Relaxed surfaces of BeB4O8H2 (P21)

Miller indices refer to the conventional cell with roughly a = 10.7 Å, b = 4.2 Å, c = 4.6 Å, beta = 90.3°. A slab's termination, or an adsorbate's site, needn't be the most stable one. Unless it was free, the lattice is the bulk crystal's, which may come from another functional.

A (100) slab (8 B, 2 Be, 4 H and 16 O atoms), relaxed in r2SCAN:
30
Lattice="4.2379 0 0 0 4.745 0 0 0 23.4709" pbc="T T F"
O 1.781 1.07 6.601
H 1.946 2.013 6.692
B 1.869 0.39 7.784
O 1.279 3.819 7.777
B 4.219 3.698 8.13
O 3.443 0.159 8.229
O 3.646 2.548 8.517
O 1.318 1.094 9.003
B 4.115 1.295 9.001
H 1.835 3.457 9.874
Be 2.011 0.76 10.425
O 3.592 1.074 10.4
O 1.712 3.937 10.713
O 1.359 1.748 11.51
B 4.139 1.616 11.626
B 2.02 3.016 11.845
O 3.478 2.884 11.961
O 3.831 0.695 12.758
Be 4.13 3.872 13.046
O 1.473 3.558 13.071
H 3.954 1.175 13.597
B 1.996 3.337 14.47
O 3.437 3.537 14.468
O 1.527 2.084 14.954
O 1.324 4.473 15.242
B 2.1 0.933 15.341
O 3.398 0.813 15.694
B 3.988 4.242 15.687
H 4.065 2.619 16.779
O 3.9 3.562 16.87
